Relaxed surfaces of Gd2RhIrB4 (P21/m)

Miller indices refer to the conventional cell with roughly a = 5.9 Å, b = 5.4 Å, c = 6.4 Å, beta = 90.2°. A slab's termination, or an adsorbate's site, needn't be the most stable one. Unless it was free, the lattice is the bulk crystal's, which may come from another functional.

A (101) slab (24 B, 12 Gd, 6 Ir and 6 Rh atoms, net moment 86 μB), relaxed in r2SCAN+rVV10:
48
Lattice="5.3513 0 0 0 8.6645 0 0 0 27.3742" pbc="T T F"
Gd 1.338 1.469 7.816
Gd 4.013 5.744 7.767
Rh 4.013 8.504 7.989
B 0.508 3.86 8.717
B 2.168 3.86 8.717
B 0.473 7.805 8.827
B 2.202 7.805 8.827
Ir 4.013 2.702 9.178
Ir 1.338 5.83 9.35
B 3.14 0.69 9.731
B 4.887 0.69 9.731
B 3.168 4.617 10.011
B 4.859 4.617 10.011
Gd 4.013 7.023 10.777
Rh 1.338 8.535 10.849
Gd 1.338 2.701 10.92
Rh 4.013 4.077 12.049
Gd 4.013 1.243 12.178
Gd 1.338 5.629 12.229
B 0.488 8.017 12.962
B 2.187 8.017 12.962
B 0.489 3.359 13.333
B 2.187 3.359 13.333
Ir 4.013 6.775 13.615
Ir 1.338 1.29 13.76
B 3.165 4.705 14.041
B 4.862 4.705 14.041
B 3.164 0.047 14.412
B 4.863 0.047 14.412
Gd 4.013 2.435 15.145
Gd 1.338 6.821 15.196
Rh 1.338 3.987 15.325
Gd 4.013 5.363 16.454
Rh 4.013 8.193 16.525
Gd 1.338 1.041 16.597
B 0.493 3.448 17.363
B 2.183 3.448 17.363
B 0.465 7.374 17.643
B 2.211 7.374 17.643
Ir 4.013 2.235 18.024
Ir 1.338 5.362 18.196
B 3.149 0.259 18.547
B 4.878 0.259 18.547
B 3.183 4.204 18.657
B 4.844 4.204 18.657
Rh 1.338 8.225 19.385
Gd 1.338 2.321 19.608
Gd 4.013 6.595 19.558

A (10-1) slab (24 B, 12 Gd, 6 Ir and 6 Rh atoms, net moment 85.7 μB), relaxed in r2SCAN+rVV10:
48
Lattice="5.3513 0 0 0 8.7425 0 0 0 27.2308" pbc="T T F"
Gd 4.013 7.331 7.741
Gd 1.338 2.875 7.779
Ir 4.013 4.525 8.004
B 0.515 0.444 8.7
B 2.161 0.444 8.7
B 0.467 5.237 8.792
B 2.209 5.237 8.792
Rh 4.013 1.637 9.166
Rh 1.338 7.217 9.312
B 3.137 3.67 9.731
B 4.89 3.67 9.731
B 3.17 8.458 9.969
B 4.857 8.458 9.969
Ir 1.338 4.488 10.79
Gd 4.013 6.035 10.762
Gd 1.338 1.627 10.873
Ir 4.013 0.254 11.996
Gd 4.013 3.124 12.139
Gd 1.338 7.417 12.151
B 0.489 4.998 12.891
B 2.187 4.998 12.891
B 0.49 0.97 13.246
B 2.186 0.97 13.246
Rh 4.013 6.282 13.551
Rh 1.338 3.056 13.68
B 3.165 8.367 13.985
B 4.862 8.367 13.985
B 3.164 4.339 14.34
B 4.863 4.339 14.34
Gd 4.013 1.921 15.08
Gd 1.338 6.213 15.091
Ir 1.338 0.341 15.234
Ir 4.013 4.849 16.441
Gd 4.013 7.711 16.358
Gd 1.338 3.303 16.469
B 0.494 0.879 17.262
B 2.181 0.879 17.262
B 0.461 5.667 17.5
B 2.214 5.667 17.5
Rh 4.013 2.12 17.919
Rh 1.338 7.7 18.065
B 3.143 4.101 18.439
B 4.884 4.101 18.439
B 3.191 0.151 18.531
B 4.836 0.151 18.531
Ir 1.338 4.812 19.226
Gd 1.338 2.006 19.489
Gd 4.013 6.463 19.451

A (111) slab (32 B, 16 Gd, 8 Ir and 8 Rh atoms, net moment 112.7 μB), relaxed in r2SCAN+rVV10:
64
Lattice="7.9945 0 0 3.6245 7.4817 0 0 0 28.2239" pbc="T T F"
Gd 8.32 1.791 7.697
B 5.734 2.356 7.98
Rh 7.002 4.103 8.023
B 3.417 6.776 8.326
Ir 5.816 0.285 8.486
B 4.277 1.853 8.679
Gd 6.313 7.193 8.704
B 8.492 5.739 8.848
B 10.195 5.809 8.93
Gd 4.356 4.435 9.031
B 2.713 2.349 9.061
Ir 9.362 3.944 9.873
B 7.373 5.044 9.918
B 1.55 1.687 10.114
Rh 0.062 0.024 10.342
Gd 6.579 2.465 10.442
Gd 8.517 7.161 11.131
Rh 3.489 2.142 11.171
B 2.018 0.372 11.312
Ir 5.851 5.611 11.491
B 7.829 4.515 11.571
Gd 2.766 5.104 12.113
B 4.917 3.627 12.178
B 7.136 0.271 12.449
B 4.501 7.197 12.396
Gd 8.868 2.36 12.686
B 6.68 3.87 12.661
Ir 5.733 1.852 13.326
B 3.789 2.964 13.261
B 9.627 7.093 13.533
Rh 8.07 5.327 13.681
Gd 3.074 0.338 13.787
Gd 4.963 5.052 14.437
Rh 7.961 0.062 14.543
B 10.029 5.778 14.691
Ir 2.304 3.538 14.898
B 4.248 2.426 14.963
Gd 7.164 3.03 15.538
B 1.357 1.52 15.563
B 8.896 5.118 15.775
B 7.161 5.674 15.828
B 3.12 1.762 16.046
Gd 5.271 0.285 16.111
B 8.203 0.874 16.653
Ir 5.811 7.261 16.733
B 6.019 5.017 16.912
Rh 4.548 3.247 17.052
Gd 3.145 5.71 17.093
Gd 1.458 2.925 17.782
Rh 7.975 5.366 17.882
B 6.487 3.702 18.11
B 0.664 0.345 18.306
Ir 6.669 1.446 18.35
Gd 3.681 0.955 19.193
B 5.324 3.041 19.162
B 9.461 7.062 19.294
B 11.164 7.132 19.376
B 3.76 3.537 19.545
Gd 5.348 5.678 19.52
Ir 10.216 5.104 19.738
B 8.245 6.096 19.898
Rh 1.035 1.286 20.201
B 2.303 3.033 20.244
Gd 7.712 3.599 20.527

A (11-1) slab (32 B, 16 Gd, 8 Ir and 8 Rh atoms, net moment 113.1 μB), relaxed in r2SCAN+rVV10:
64
Lattice="7.9945 0 0 -3.5396 7.5223 0 0 0 28.1729" pbc="T T F"
Gd 2.557 1.929 7.713
B -0.071 1.342 8.012
Ir -2.38 7.147 8.059
B 2.056 4.462 8.385
Rh 0.089 3.441 8.468
Gd 4.962 4.062 8.662
B 6.509 1.883 8.757
B -0.87 5.555 8.791
B 0.811 5.43 8.879
Gd 2.986 6.813 9.036
B 4.921 1.427 9.054
B -1.946 6.201 9.931
Rh 0.027 7.334 9.863
B 3.764 2.072 10.112
Ir 2.333 3.711 10.335
Gd 0.781 1.25 10.46
Gd -0.847 4.096 11.078
Ir 5.695 1.609 11.154
B 4.264 3.372 11.332
Rh 4.476 5.618 11.487
B -1.531 6.712 11.575
Gd 1.398 6.163 12.079
B 7.112 0.128 12.166
B 1.358 3.502 12.407
B 3.117 4.035 12.408
Gd 3.078 1.37 12.694
B -2.685 7.365 12.652
B 5.983 0.808 13.235
Rh -0.058 1.919 13.299
B 0.219 4.172 13.483
Ir -1.295 5.917 13.671
Gd 5.292 3.411 13.763
Gd 3.575 6.233 14.41
Ir 2.168 3.727 14.502
B 0.654 5.472 14.689
Rh 4.471 0.202 14.874
B 6.424 1.313 14.938
Gd 1.335 0.751 15.479
B 3.558 2.279 15.52
B -2.244 5.609 15.765
B -0.485 6.142 15.766
B 5.295 1.993 16.007
Gd -0.526 3.48 16.094
B 2.404 2.932 16.597
Rh 4.392 4.026 16.685
B 4.603 6.272 16.84
Ir 6.712 0.512 17.019
Gd 1.72 5.547 17.095
Gd 3.632 0.871 17.713
Ir -1.46 5.933 17.838
B 0.648 0.049 18.061
B 2.819 3.443 18.242
Rh 0.846 2.309 18.31
B 7.486 0.695 19.119
Gd 5.882 2.831 19.137
B 0.062 4.214 19.294
B 5.898 0.238 19.415
B 1.743 4.089 19.382
Gd 3.905 5.582 19.511
Rh 0.784 6.202 19.705
B -1.183 5.182 19.788
Ir 3.253 2.496 20.114
B 4.483 0.78 20.161
Gd 1.856 0.193 20.46
